Relaxed surfaces of Nd3WCr2B12 (Cmmm)

Miller indices refer to the conventional cell with roughly a = 7.5 Å, b = 9.6 Å, c = 10.8 Å. A slab's termination, or an adsorbate's site, needn't be the most stable one. Unless it was free, the lattice is the bulk crystal's, which may come from another functional.

A (110) slab (48 B, 8 Cr, 12 Nd and 4 W atoms), relaxed in r2SCAN:
72
Lattice="6.0827 0 0 0 10.8135 0 0 0 25.8491" pbc="T T F"
B 6.004 1.888 7.924
B 0.027 5.407 7.911
B 6.004 8.926 7.924
B 4.369 1.887 7.976
B 4.472 5.407 8.033
B 4.369 8.927 7.976
Nd 2.282 0 8.128
Nd 2.277 3.638 8.112
Nd 2.277 7.176 8.112
W 5.294 0 8.879
Cr 5.298 3.639 8.959
Cr 5.298 7.174 8.959
B 0.702 1.879 9.446
B 0.702 8.934 9.446
B 0.698 5.407 9.477
B 3.844 1.847 9.655
B 3.854 5.407 9.657
B 3.844 8.966 9.655
B 2.188 1.847 10.348
B 2.188 8.967 10.348
B 2.183 5.407 10.366
B 5.393 1.856 10.538
B 5.402 5.407 10.539
B 5.393 8.958 10.538
W 0.746 0 10.905
Cr 0.754 3.644 10.952
Cr 0.754 7.17 10.952
Nd 3.784 0 11.741
Nd 3.778 3.619 11.763
Nd 3.778 7.195 11.763
B 1.675 1.837 12.148
B 1.676 5.407 12.149
B 1.675 8.976 12.148
B 5.92 1.827 12.199
B 5.921 5.407 12.201
B 5.92 8.986 12.199
B 4.741 5.407 13.649
B 2.904 1.838 13.701
B 4.742 1.827 13.65
B 2.902 5.407 13.701
B 2.904 8.976 13.701
B 4.742 8.986 13.65
Nd 0.795 0 14.109
Nd 0.8 3.618 14.087
Nd 0.8 7.195 14.087
W 3.833 0 14.945
Cr 3.825 3.643 14.897
Cr 3.825 7.17 14.897
B 5.269 1.856 15.312
B 5.26 5.407 15.311
B 5.269 8.958 15.312
B 2.391 1.847 15.502
B 2.395 5.407 15.483
B 2.391 8.967 15.502
B 0.735 1.847 16.195
B 0.725 5.407 16.193
B 0.735 8.966 16.195
B 3.877 1.879 16.404
B 3.881 5.407 16.373
B 3.877 8.934 16.404
Cr 5.363 3.639 16.891
Cr 5.363 7.175 16.891
W 5.368 0 16.971
Nd 2.297 0 17.721
Nd 2.302 3.637 17.738
Nd 2.302 7.176 17.738
B 0.107 5.407 17.816
B 0.208 1.887 17.873
B 4.656 1.888 17.927
B 4.552 5.407 17.939
B 0.208 8.927 17.873
B 4.656 8.925 17.927

A (010) slab (72 B, 12 Cr, 18 Nd and 6 W atoms, net moment 4.4 μB), relaxed in r2SCAN:
108
Lattice="7.4632 0 0 0 10.8135 0 0 0 28.9572" pbc="T T F"
Nd 7.412 0 7.668
Nd 7.404 3.621 7.73
Nd 7.404 7.193 7.73
B 5.473 1.836 8.34
B 5.473 8.978 8.34
B 2.032 1.856 8.386
B 2.069 5.407 8.439
B 5.45 5.407 8.369
B 2.032 8.957 8.386
B 3.753 1.848 8.717
B 3.764 5.407 8.725
B 3.753 8.966 8.717
W 2.48 0 9.524
W 4.977 0 9.558
Cr 2.519 3.629 9.586
Cr 4.948 3.624 9.626
Cr 2.519 7.185 9.586
Cr 4.948 7.189 9.626
B 0.925 1.859 9.711
B 6.533 1.858 9.714
B 0.936 5.407 9.722
B 6.516 5.407 9.725
B 0.925 8.954 9.711
B 6.533 8.955 9.714
B 3.734 1.854 10.52
B 3.74 5.407 10.515
B 3.734 8.959 10.52
B 2.08 1.832 11.158
B 5.381 1.828 11.171
B 2.088 5.407 11.158
B 5.378 5.407 11.173
B 2.08 8.982 11.158
B 5.381 8.986 11.171
Nd 7.461 0 11.581
Nd 7.462 3.62 11.575
Nd 7.462 7.193 11.575
Nd 3.728 0 12.53
Nd 3.73 3.62 12.561
Nd 3.73 7.193 12.561
B 1.659 1.833 12.992
B 5.8 1.83 12.993
B 1.652 5.407 13.004
B 5.808 5.407 13.007
B 1.659 8.98 12.992
B 5.8 8.983 12.993
B 7.461 1.854 13.616
B 7.462 5.407 13.624
B 7.461 8.96 13.616
W 1.25 0 14.479
W 6.211 0 14.479
B 4.697 1.849 14.479
B 2.762 1.85 14.479
Cr 1.241 3.633 14.479
Cr 6.219 3.632 14.479
B 2.748 5.407 14.479
B 4.713 5.407 14.479
Cr 1.241 7.18 14.479
Cr 6.219 7.181 14.479
B 2.762 8.963 14.479
B 4.697 8.964 14.479
B 7.461 1.854 15.341
B 7.462 5.407 15.333
B 7.461 8.96 15.341
B 1.659 1.833 15.965
B 5.8 1.83 15.964
B 1.652 5.407 15.953
B 5.808 5.407 15.95
B 1.659 8.98 15.965
B 5.8 8.983 15.964
Nd 3.728 0 16.427
Nd 3.73 3.62 16.396
Nd 3.73 7.193 16.396
Nd 7.461 0 17.376
Nd 7.462 3.62 17.382
Nd 7.462 7.193 17.382
B 2.08 1.832 17.799
B 5.381 1.828 17.786
B 2.088 5.407 17.799
B 5.378 5.407 17.784
B 2.08 8.982 17.799
B 5.381 8.986 17.786
B 3.734 1.854 18.437
B 3.74 5.407 18.442
B 3.734 8.959 18.437
B 0.925 1.859 19.247
B 6.533 1.858 19.244
B 0.936 5.407 19.235
B 6.516 5.407 19.232
B 0.925 8.954 19.247
B 6.533 8.955 19.244
Cr 4.948 3.624 19.331
Cr 4.948 7.189 19.331
W 2.48 0 19.433
W 4.977 0 19.399
Cr 2.519 3.629 19.371
Cr 2.519 7.185 19.371
B 3.753 1.848 20.241
B 3.764 5.407 20.232
B 3.753 8.966 20.241
B 2.069 5.407 20.518
B 5.473 1.836 20.617
B 2.032 1.856 20.572
B 5.45 5.407 20.588
B 2.032 8.957 20.572
B 5.473 8.978 20.617
Nd 7.404 3.621 21.227
Nd 7.404 7.193 21.227
Nd 7.412 0 21.289

A (133) slab (120 B, 20 Cr, 30 Nd and 10 W atoms), relaxed in r2SCAN:
180
Lattice="12.1819 0 0 3.7884 13.9599 0 0 0 25.8587" pbc="T T F"
Nd 2.636 1.096 8.044
B 1.767 3.872 7.992
B 3.461 3.891 7.962
Nd 7.979 5.817 8.015
B 8.787 8.589 8.035
Nd 13.282 10.433 8.019
B 12.436 13.113 8.047
B 14.096 13.184 8.005
Cr 9.455 1.198 8.079
B 9.579 3.441 8.062
W 2.611 5.945 8.056
B 2.73 8.21 8.11
B 7.129 8.521 8.058
Cr 7.942 10.556 8.127
B 8.054 12.768 8.177
B 6.342 3.549 8.307
B 4.793 12.848 8.349
Nd 6.43 0.701 8.398
Nd 11.749 5.391 8.446
B 11.642 8.253 8.371
Nd 4.893 10.045 8.372
B 8.011 2.978 8.636
B 4.752 2.997 8.732
B 13.335 7.734 8.711
B 6.485 12.315 8.712
Cr 11.823 0.595 8.773
B 10.996 2.753 8.784
W 4.955 5.322 8.801
B 4.141 7.517 8.849
B 10.072 7.707 8.809
Cr 10.282 9.953 8.819
B 15.397 12.311 8.775
B 12.793 2.775 8.895
B 5.95 7.469 8.909
B 9.471 12.099 8.86
B 11.249 12.101 8.951
B 8.506 1.85 10.058
B 10.316 1.793 10.091
B 13.84 6.536 10.085
B 6.98 11.183 10.099
B 8.781 11.151 10.15
B 4.372 1.698 10.153
W 9.489 4.057 10.238
B 9.697 6.43 10.198
B 3.442 6.524 10.153
B 15.022 11.029 10.18
B 1.034 1.616 10.305
Cr 2.628 8.695 10.272
Cr 7.961 13.331 10.268
B 6.377 6.355 10.379
B 11.671 10.952 10.351
Nd 2.667 3.893 10.5
Nd 7.989 8.56 10.545
Nd 13.307 13.172 10.519
B 2.785 1.122 10.878
Nd 6.464 3.54 10.925
B 8.108 5.864 10.944
Nd 11.798 8.215 10.936
B 13.437 10.458 10.91
Nd 4.933 12.838 10.917
W 11.789 3.42 10.986
Cr 4.933 8.083 10.992
Cr 10.248 12.705 10.984
B 5.662 0.917 11.082
B 11.596 1.048 11.066
B 4.73 5.721 11.075
B 10.984 5.657 11.148
B 4.119 10.249 11.104
B 10.061 10.387 11.093
B 7.418 0.894 11.188
B 12.748 5.585 11.219
B 5.871 10.22 11.21
B 8.541 4.699 12.342
B 13.873 9.328 12.323
B 7.005 13.944 12.311
B 8.772 13.883 12.343
B 10.307 4.663 12.4
B 3.444 9.271 12.357
Cr 14.836 11.446 12.537
B 15.051 13.826 12.525
W 4.182 2.169 12.554
B 13.16 4.472 12.638
B 4.398 4.56 12.555
Cr 9.523 6.848 12.582
B 6.273 9.093 12.601
B 9.735 9.192 12.561
B 11.621 13.7 12.581
Nd 9.51 2.041 12.697
Nd 2.636 6.69 12.717
Nd 7.961 11.32 12.714
Nd 6.474 6.362 13.145
Nd 11.799 10.992 13.142
Nd 1.137 1.682 13.162
B 13.457 13.211 13.221
W 6.465 1.553 13.305
B 11.566 3.857 13.334
B 2.815 3.982 13.278
Cr 11.78 6.236 13.322
B 4.7 8.491 13.298
B 8.162 8.589 13.258
Cr 4.913 10.835 13.277
B 10.037 13.122 13.305
B 7.43 3.738 13.548
B 5.663 3.799 13.516
B 10.991 8.411 13.502
B 12.744 8.355 13.537
B 4.128 13.019 13.459
B 5.894 12.984 13.517
B 8.564 7.463 14.649
B 13.869 12.098 14.64
B 3.229 2.828 14.671
B 3.452 12.025 14.711
B 11.233 2.675 14.793
B 4.985 2.806 14.777
B 4.374 7.295 14.766
B 10.316 7.434 14.756
B 9.705 11.961 14.784
Nd 4.183 0.182 14.934
W 11.039 0.302 14.873
Nd 9.503 4.845 14.942
Cr 4.188 4.978 14.876
B 13.18 7.224 14.949
Nd 2.637 9.467 14.923
Cr 9.502 9.599 14.867
B 6.327 11.818 14.914
B 7.861 2.6 14.981
Nd 13.311 4.511 15.34
Nd 6.446 9.122 15.314
Nd 11.768 13.789 15.359
B 2.764 6.73 15.508
B 8.059 11.327 15.48
B 9.612 2.106 15.554
Cr 6.474 4.351 15.591
Cr 11.807 8.987 15.587
W 4.947 13.625 15.621
B 6.275 2.024 15.707
B 5.655 6.531 15.709
B 11.595 6.654 15.679
B 10.993 11.158 15.706
B 4.738 11.252 15.661
B 2.14 1.873 15.801
B 12.513 1.929 15.768
B 7.455 6.499 15.76
B 12.777 11.146 15.774
B 3.186 5.581 16.908
B 10.036 0.947 16.964
B 4.964 5.583 17
Cr 4.153 7.73 17.04
B 4.363 9.976 17.05
B 8.485 10.214 16.95
B 10.294 10.166 17.01
B 5.895 0.726 17.127
B 11.833 0.969 17.075
Cr 11.006 3.127 17.086
B 7.951 5.367 17.147
B 11.22 5.371 17.085
B 13.282 9.948 17.148
W 9.48 12.36 17.058
B 2.636 0.744 17.223
Nd 14.868 12.291 17.413
Nd 4.216 3.021 17.461
B 9.643 4.834 17.51
Nd 9.542 7.637 17.487
B 2.793 9.429 17.488
B 4.305 0.173 17.552
B 6.382 4.914 17.682
Cr 6.494 7.127 17.732
B 11.705 9.472 17.748
B 1.068 0.282 17.797
Cr 1.192 2.525 17.779
Nd 8.011 2.626 17.815
B 1.999 4.569 17.812
Nd 13.336 7.25 17.84
B 5.648 9.093 17.824
B 7.306 9.161 17.801
W 11.824 11.737 17.803
Nd 6.456 11.866 17.843
B 12.522 4.498 17.854
B 10.975 13.792 17.898
B 12.669 13.81 17.868

A (011) slab (72 B, 12 Cr, 18 Nd and 6 W atoms), relaxed in r2SCAN:
108
Lattice="7.4632 0 0 0 14.4648 0 0 0 26.1227" pbc="T T F"
Nd 0 10.913 7.942
B 0 13.728 7.884
Cr 1.232 1.011 8.432
Cr 6.231 1.011 8.432
Nd 0 5.586 8.425
B 1.468 13.221 8.417
B 5.995 13.222 8.417
B 0.864 8.295 8.49
B 6.599 8.295 8.49
B 1.652 3.182 8.596
B 5.811 3.182 8.596
B 0 2.895 8.808
B 3.732 7.815 8.995
Nd 3.732 4.904 9.091
B 2.095 7.308 9.272
B 5.368 7.307 9.272
W 2.449 9.583 9.491
W 5.014 9.583 9.491
B 2.04 11.927 9.484
B 5.424 11.927 9.484
B 2.787 2.334 9.553
B 4.676 2.334 9.553
Nd 3.732 14.163 9.588
B 3.732 11.507 9.922
B 0 1.802 10.189
Nd 0 13.562 10.591
B 1.665 1.379 10.655
B 5.797 1.379 10.655
Cr 1.224 3.682 10.684
Cr 6.239 3.682 10.684
B 1.67 5.966 10.675
B 5.793 5.966 10.675
B 0.943 10.996 10.677
B 6.52 10.996 10.677
Nd 0 8.309 10.992
B 0 5.573 11.12
B 3.731 10.422 11.316
Nd 3.731 7.652 11.663
B 2.771 4.995 11.782
B 4.692 4.995 11.782
B 2.083 9.955 11.754
B 5.379 9.955 11.754
Cr 2.499 12.294 11.851
Cr 4.964 12.294 11.851
B 2.105 0.149 11.976
B 5.358 0.149 11.976
Nd 3.731 2.418 12.094
B 0 4.433 12.45
B 3.731 14.179 12.411
Nd 0 1.741 12.853
B 1.661 4.024 12.932
B 5.802 4.024 12.932
W 1.251 6.381 13.061
W 6.212 6.381 13.061
B 1.041 13.613 13.061
B 6.422 13.613 13.061
B 1.661 8.738 13.191
B 5.802 8.738 13.191
Nd 0 11.021 13.27
B 0 8.329 13.673
B 3.731 13.048 13.712
Nd 3.731 10.344 14.028
B 2.105 12.613 14.147
B 5.358 12.613 14.147
Cr 2.499 0.468 14.272
Cr 4.964 0.468 14.272
B 2.771 7.767 14.341
B 4.692 7.767 14.341
B 2.083 2.807 14.368
B 5.379 2.807 14.368
Nd 3.731 5.11 14.46
B 3.731 2.34 14.807
B 0 7.189 15.002
Nd 0 4.453 15.131
B 0.943 1.766 15.446
B 6.52 1.766 15.446
B 1.67 6.796 15.448
B 5.793 6.796 15.448
Cr 1.224 9.08 15.438
Cr 6.239 9.08 15.438
B 1.665 11.383 15.468
B 5.797 11.383 15.468
Nd 0 13.665 15.532
B 0 10.96 15.933
B 3.732 1.255 16.2
Nd 3.732 13.064 16.535
B 2.04 0.835 16.638
B 5.424 0.835 16.639
W 2.449 3.179 16.632
W 5.014 3.179 16.632
B 2.787 10.428 16.569
B 4.676 10.428 16.569
B 2.095 5.454 16.851
B 5.368 5.455 16.85
Nd 3.732 7.858 17.032
B 3.732 4.947 17.127
B 0 9.867 17.314
B 1.652 9.58 17.526
B 5.811 9.58 17.527
B 0.864 4.467 17.633
B 6.599 4.467 17.633
Nd 0 7.176 17.698
Cr 1.232 11.751 17.691
Cr 6.231 11.751 17.691
B 1.468 14.006 17.706
B 5.995 14.005 17.706
Nd 0 1.849 18.181
B 0 13.499 18.239

A (021) slab (72 B, 12 Cr, 18 Nd and 6 W atoms), relaxed in r2SCAN with the first 40 atoms held:
108
Lattice="7.4632 0 0 -3.7316 11.8324 0 0 0 28.6007" pbc="T T F"
B 1.644 4.341 12.061
B 5.819 4.341 12.061
B 2.753 8.185 12.15
B 4.71 8.185 12.15
B 2.08 0.338 12.291
B 5.383 0.338 12.291
Nd 0 2.131 12.644
B 3.732 0.1 12.87
B 0 7.832 12.937
W -1.247 9.882 12.904
W 1.247 9.882 12.904
Nd 3.732 5.801 13.163
B -1.652 7.594 13.516
B 1.652 7.594 13.516
B 2.088 3.592 13.747
B 5.375 3.592 13.747
B -2.753 11.579 13.658
B 2.753 11.579 13.658
Nd 0 5.389 14.091
B 3.732 3.339 14.315
Cr 2.493 1.372 14.38
Cr 4.97 1.372 14.38
B 0 11.232 14.448
Nd 3.732 9.105 14.654
B -1.652 10.962 15.012
B 1.652 10.962 15.012
B 0.993 2.991 15.099
B 6.47 2.991 15.099
B -2.08 6.853 15.186
B 2.08 6.853 15.186
Nd 0 8.71 15.544
B 3.732 6.582 15.75
Cr 2.493 4.61 15.818
Cr 4.97 4.61 15.818
B 3.732 2.643 15.882
Nd 0 0.593 16.107
B 2.088 2.39 16.451
B 5.375 2.39 16.451
B -0.979 6.235 16.54
B 0.979 6.235 16.54
B -0.837 10.307 8.049
B 0.837 10.307 8.049
B 1.66 2.216 8.21
B 5.803 2.216 8.21
Nd 3.732 4.024 8.198
B 0 2.115 8.368
W 1.302 0.085 8.48
W 6.161 0.085 8.48
B 3.732 10.089 8.609
Nd 0 7.723 8.69
B -2.102 9.665 9.025
B 2.102 9.665 9.026
B 2.814 1.744 9.349
B 4.649 1.744 9.349
B -1.693 5.528 9.456
B 1.693 5.528 9.456
Nd 3.732 7.395 9.6
B 0 5.282 9.866
B 0 1.391 10.045
Cr 1.213 3.376 9.99
Cr 6.251 3.376 9.99
Nd 0 11.119 10.368
B 1.654 1.082 10.626
B 5.81 1.082 10.626
B 2.77 4.944 10.714
B 4.694 4.944 10.714
B -1.663 8.774 10.776
B 1.663 8.774 10.776
Nd 3.732 10.699 11.173
B 0 8.517 11.316
Cr -1.231 6.557 11.413
Cr 1.231 6.557 11.413
B 0 4.61 11.493
Nd 3.732 2.571 11.727
B -2.077 10.212 16.672
B 2.077 10.212 16.672
Nd 3.732 0.167 17.012
W -2.481 7.932 17.32
W 2.481 7.932 17.32
B 3.732 9.954 17.264
B 3.732 5.901 17.365
Nd 0 3.832 17.468
B 2.068 5.667 17.96
B 5.395 5.667 17.96
B 1.661 1.622 18.092
B 5.802 1.622 18.092
B -0.956 9.624 18.051
B 0.956 9.624 18.051
Nd 3.732 3.486 18.51
B 0 1.347 18.676
Cr -2.52 11.183 18.768
Cr 2.52 11.183 18.768
B 3.732 9.276 18.913
Nd 0 7.096 19.163
B -2.025 9.025 19.34
B 2.025 9.025 19.34
B 2.82 1.041 19.395
B 4.643 1.042 19.395
B 1.552 4.786 19.472
B 5.911 4.786 19.472
B 0 4.491 20.033
Nd 3.732 6.782 19.99
Cr 1.217 2.687 20.098
Cr 6.246 2.688 20.098
B 0 0.666 20.342
B 1.636 0.588 20.458
B 5.827 0.588 20.457
Nd 0 10.533 20.532

A (223) slab (120 B, 20 Cr, 30 Nd and 10 W atoms, net moment 1.5 μB), relaxed in r2SCAN:
180
Lattice="6.0827 0 0 -1.5699 27.9349 0 0 0 25.912" pbc="T T F"
Nd 3.811 7.619 7.95
B 2.965 10.231 8.018
B 4.591 10.225 8.022
B 3.693 14.761 7.998
Nd -0.806 16.961 7.97
Nd 0.725 26.277 8.033
B 1.417 1.092 8.088
B 3.117 1.064 8.116
W 2.241 3.171 8.134
B 2.193 5.515 8.135
Cr 3.78 12.391 8.087
B -0.002 19.609 8.061
B 4.466 19.611 8.06
Cr -0.811 21.789 8.186
B -0.885 24.142 8.167
B 0.762 14.794 8.312
B 5.353 5.474 8.393
Nd 0.729 11.825 8.426
B 2.275 24.11 8.416
Nd 2.22 21.219 8.487
Nd 5.291 2.577 8.562
B 5.215 14.194 8.649
B 3.728 4.923 8.708
B 2.314 14.098 8.72
W 2.221 16.43 8.726
B 0.801 4.861 8.812
Cr 0.735 7.09 8.793
B 3.812 23.475 8.824
B 0.63 23.567 8.751
Cr 3.729 25.723 8.812
B 0.161 0.017 8.909
B -0.192 9.259 8.906
B 1.658 9.291 8.872
B 1.3 18.657 8.931
B 3.151 18.676 8.874
B 2.796 27.902 8.94
B 4.736 13.026 10.022
B 3.206 3.729 10.125
B 2.847 13.029 10.074
B 0.141 22.395 10.125
B 1.337 3.73 10.154
B 2.194 8.211 10.187
B 3.699 17.608 10.214
B 4.346 22.392 10.165
B -0.88 26.833 10.218
Cr 2.267 5.888 10.329
B 5.399 8.138 10.313
W 3.767 15.228 10.27
B 0.806 17.512 10.334
Cr -0.813 24.521 10.363
B 2.311 26.764 10.358
Nd 3.816 10.396 10.481
Nd -0.766 19.767 10.538
Nd 2.294 1.107 10.579
B 3.691 7.66 10.918
Nd 0.74 14.685 10.916
B -0.876 17.012 10.925
Nd 5.289 5.374 10.98
B 0.831 7.57 11.038
Cr 0.754 9.895 10.974
B 2.318 16.939 11.043
Cr 2.249 19.272 11.031
Nd 2.218 23.99 10.998
B 0.623 26.279 10.965
W 5.318 0.62 11.066
B 3.832 26.173 11.071
B -0.164 12.035 11.165
B 1.672 12.071 11.151
B 3.169 21.421 11.243
B 0.156 2.811 11.269
B 4.396 2.795 11.312
B 1.339 21.396 11.263
B 3.184 6.553 12.325
B 4.704 15.904 12.342
B 1.343 6.523 12.36
B 2.844 15.853 12.356
B 0.122 25.133 12.36
B 4.353 25.122 12.409
Cr 2.258 8.66 12.513
B 2.185 11.003 12.479
B 0.671 1.781 12.623
B 5.42 10.924 12.577
Cr 3.762 18.028 12.561
B 0.851 20.27 12.645
B 3.678 20.359 12.562
W -0.816 27.313 12.621
B 3.905 1.675 12.703
Nd 3.792 13.223 12.691
Nd -0.775 22.533 12.74
Nd 2.301 3.941 12.755
Nd 5.285 8.163 13.146
B 3.682 10.429 13.207
Nd 0.71 17.503 13.18
Nd 2.226 26.814 13.225
B 2.167 1.18 13.336
B 0.833 10.323 13.288
W 0.751 12.724 13.295
B -0.916 19.765 13.275
B 5.402 1.102 13.433
Cr 5.328 3.445 13.393
B 2.34 19.677 13.358
Cr 2.256 22.009 13.359
B 0.156 5.578 13.543
B 1.665 14.913 13.509
B 4.402 5.553 13.585
B -0.187 14.903 13.558
B 1.314 24.132 13.576
B 3.174 24.184 13.562
B 1.345 9.29 14.637
B 3.191 9.303 14.593
B 1.669 0.07 14.748
B 2.849 18.614 14.677
B 4.679 18.64 14.656
B 5.915 0.034 14.763
W 2.269 11.477 14.848
B 2.186 13.861 14.846
Cr 0.752 2.209 14.934
B 0.671 4.535 14.867
Nd 2.292 6.727 14.917
Nd 3.8 16.045 14.921
Cr 3.77 20.764 14.889
B 3.7 23.098 14.876
B 3.895 4.446 14.988
B -0.689 13.754 14.953
B 0.811 23.025 14.994
Nd -0.805 25.353 15.001
Nd 5.293 10.989 15.336
Nd 3.772 1.71 15.429
Nd 0.702 20.269 15.383
B 2.189 3.963 15.589
Cr 5.318 6.227 15.592
B 3.707 13.269 15.559
Cr 0.748 15.512 15.556
B -0.872 22.525 15.585
W 2.251 24.811 15.647
B 5.393 3.896 15.721
B 0.158 8.366 15.74
B 0.816 13.2 15.698
B 2.318 22.429 15.706
B 4.378 8.365 15.764
B -0.207 17.64 15.794
B 1.672 17.642 15.754
B 3.17 27.012 15.841
B 1.282 27.014 15.893
B -0.152 2.817 17.037
B 1.698 2.847 17.001
B 1.347 12.079 17.007
B 3.219 12.13 16.979
B 2.867 21.362 17.046
B 4.718 21.382 16.989
Cr 0.782 5.012 17.114
B 0.705 7.254 17.09
Cr 2.289 14.312 17.108
B 2.206 16.559 17.096
B 3.863 7.175 17.152
B -0.696 16.467 17.168
W 3.797 23.61 17.192
B 3.704 25.943 17.197
Nd 2.287 9.523 17.343
B 0.803 25.848 17.268
Nd 3.797 18.816 17.43
Nd 0.777 0.283 17.485
B 2.238 6.645 17.501
B 3.743 15.923 17.503
B -0.828 25.247 17.606
Cr 0.746 18.244 17.734
B 5.389 6.607 17.791
W 5.333 8.897 17.784
B 0.08 11.008 17.82
B 4.477 11.036 17.803
B 0.819 15.892 17.751
Cr 2.239 27.651 17.828
B 2.999 1.89 17.889
B 4.623 1.885 17.892
Nd 5.292 13.752 17.885
B -0.062 20.431 17.86
B 1.55 20.431 17.86
Nd 0.741 23.081 17.947
B 2.324 25.284 17.92
Nd 3.781 4.501 17.96

A (111) slab (48 B, 8 Cr, 12 Nd and 4 W atoms), relaxed in r2SCAN:
72
Lattice="6.0827 0 0 1.5043 12.3154 0 0 0 25.5351" pbc="T T F"
Nd 3.804 6.762 7.665
B 2.199 4.745 8.141
B 1.483 8.442 8.316
B 5.347 4.781 8.432
B 5.935 8.424 8.409
W 2.246 2.5 8.574
Cr 6.806 6.422 8.554
B 1.428 0.433 8.887
B 3.118 0.407 8.918
B 0.797 4.238 8.94
B 3.726 4.307 8.869
Nd 5.298 1.97 9.088
Nd 3.796 10.078 9.262
B 2.221 7.78 9.692
B 5.347 7.695 9.869
B 1.662 11.836 9.862
B 5.88 11.798 9.9
Cr 6.82 9.624 10.076
Cr 2.261 5.496 10.226
B 3.214 3.385 10.448
B 1.339 3.379 10.477
B 3.694 7.368 10.496
B 6.914 7.278 10.641
Nd 5.294 5.133 10.987
Nd 2.297 0.882 11.345
B 2.191 10.951 11.331
B 5.398 10.889 11.457
B 6.242 2.663 11.741
B 4.403 2.665 11.797
Cr 2.263 8.659 11.82
W 5.327 0.489 11.896
B 1.345 6.504 12.113
B 3.179 6.528 12.061
B 3.688 10.513 12.141
B 6.916 10.434 12.272
Nd 5.283 8.287 12.548
Nd 2.305 4.028 12.987
B 0.671 1.882 13.263
B 3.899 1.802 13.395
B 6.242 5.811 13.422
B 4.409 5.787 13.474
W 2.26 11.826 13.64
Cr 5.325 3.656 13.716
B 3.184 9.65 13.738
B 1.345 9.652 13.794
B 2.19 1.427 14.078
B 5.397 1.364 14.204
Nd 5.29 11.433 14.19
Nd 2.293 7.182 14.548
B 0.673 5.037 14.894
B 3.894 4.947 15.04
B 4.374 8.93 15.088
B 6.248 8.936 15.058
Cr 5.326 6.819 15.309
Cr 0.767 2.691 15.46
B 1.707 0.517 15.635
B 5.925 0.479 15.673
B 2.24 4.62 15.666
B 5.367 4.535 15.843
Nd 3.791 2.237 16.274
Nd 2.289 10.346 16.447
B 6.791 8.077 16.596
B 4.47 11.908 16.617
B 6.16 11.883 16.649
B 3.861 8.008 16.667
Cr 0.782 5.893 16.982
W 5.341 9.815 16.961
B 1.652 3.891 17.127
B 2.24 7.534 17.103
B 6.104 3.873 17.22
B 5.388 7.57 17.394
Nd 3.784 5.554 17.87

A (130) slab (96 B, 16 Cr, 24 Nd and 8 W atoms), relaxed in r2SCAN:
144
Lattice="10.8135 0 0 0 12.1819 0 0 0 28.3874" pbc="T T F"
B 1.904 0.982 8.124
B 8.909 0.982 8.124
B 5.407 0.931 8.178
B 1.878 2.423 8.844
B 8.935 2.423 8.844
B 5.407 2.361 8.892
B 1.866 11.701 8.936
B 8.947 11.701 8.936
B 5.407 11.678 8.964
W 0 1.102 9.144
Cr 3.632 1.064 9.261
Cr 7.181 1.064 9.261
B 1.832 10.034 9.29
B 5.407 10.047 9.323
B 8.981 10.034 9.29
Nd 0 7.981 9.42
Nd 3.626 8.03 9.437
Nd 7.187 8.03 9.437
Nd 0 4.177 9.942
Nd 3.61 4.178 9.93
Nd 7.204 4.178 9.93
W 0 10.97 10.184
Cr 3.624 11.016 10.275
Cr 7.19 11.016 10.275
B 1.861 0.288 10.613
B 5.407 0.28 10.609
B 8.952 0.288 10.613
B 1.846 2.066 10.56
B 5.407 2.072 10.585
B 8.968 2.066 10.56
B 1.845 6.335 10.731
B 8.968 6.335 10.731
B 5.407 6.333 10.767
B 1.846 9.585 10.947
B 8.967 9.585 10.947
B 5.407 9.599 10.964
B 1.859 7.88 11.633
B 5.407 7.875 11.649
B 8.954 7.88 11.633
B 1.824 11.224 11.843
B 8.989 11.224 11.843
B 1.86 4.991 11.873
B 5.407 4.992 11.884
B 8.954 4.991 11.873
B 5.407 11.227 11.852
B 1.839 3.216 11.974
B 5.407 3.229 11.99
B 8.975 3.216 11.974
W 0 6.477 12.189
Cr 3.634 6.472 12.214
Cr 7.179 6.472 12.214
Nd 0 1.127 12.397
Nd 3.619 1.13 12.448
Nd 7.194 1.13 12.448
Nd 0 9.505 13.026
Nd 3.619 9.496 13.02
Nd 7.195 9.496 13.02
W 0 4.184 13.163
Cr 3.636 4.192 13.173
Cr 7.178 4.192 13.173
B 1.831 7.432 13.434
B 5.407 7.423 13.431
B 8.982 7.432 13.434
B 1.855 5.66 13.485
B 5.407 5.662 13.482
B 8.959 5.66 13.485
B 1.824 11.576 13.678
B 5.407 11.571 13.69
B 8.99 11.576 13.678
B 1.844 2.8 13.793
B 5.407 2.816 13.785
B 8.969 2.8 13.793
B 1.844 0.989 14.595
B 5.407 0.973 14.603
B 8.969 0.989 14.595
B 1.824 4.394 14.71
B 5.407 4.4 14.699
B 8.99 4.394 14.71
B 1.854 10.31 14.903
B 5.407 10.308 14.906
B 8.959 10.31 14.903
B 1.831 8.539 14.954
B 5.407 8.547 14.957
B 8.982 8.539 14.954
W 0 11.787 15.225
Cr 3.636 11.778 15.216
Cr 7.178 11.778 15.216
Nd 0 6.465 15.362
Nd 3.618 6.475 15.369
Nd 7.195 6.475 15.369
Nd 3.619 2.658 15.94
Nd 7.194 2.658 15.94
Nd 0 2.662 15.991
W 0 9.493 16.2
Cr 3.634 9.499 16.175
Cr 7.179 9.499 16.175
B 1.839 0.573 16.415
B 5.407 0.56 16.399
B 8.975 0.573 16.415
B 1.824 4.747 16.546
B 5.407 4.744 16.537
B 8.989 4.747 16.546
B 1.86 10.979 16.516
B 5.407 10.979 16.504
B 8.953 10.979 16.516
B 5.407 8.095 16.739
B 1.859 8.091 16.755
B 8.954 8.091 16.755
B 1.846 6.386 17.442
B 5.407 6.371 17.424
B 8.967 6.386 17.442
B 5.407 9.638 17.622
B 1.845 9.636 17.657
B 8.968 9.636 17.657
B 1.846 1.722 17.828
B 5.407 1.717 17.803
B 8.968 1.722 17.828
B 1.861 3.5 17.776
B 5.407 3.509 17.78
B 8.952 3.5 17.776
Cr 3.624 4.955 18.113
Cr 7.19 4.955 18.113
W 0 5.001 18.205
Nd 0 11.793 18.446
Nd 3.61 11.792 18.458
Nd 7.204 11.792 18.458
Nd 3.626 7.94 18.951
Nd 7.187 7.94 18.951
Nd 0 7.99 18.969
Cr 3.632 2.725 19.128
Cr 7.181 2.725 19.128
B 1.832 5.937 19.098
B 5.407 5.923 19.066
B 8.981 5.937 19.098
W 0 2.687 19.245
B 5.407 4.293 19.424
B 1.879 1.366 19.545
B 5.407 1.427 19.496
B 8.935 1.366 19.545
B 1.866 4.27 19.452
B 8.947 4.27 19.452
B 5.407 2.857 20.211
B 1.904 2.807 20.265
B 8.909 2.807 20.265
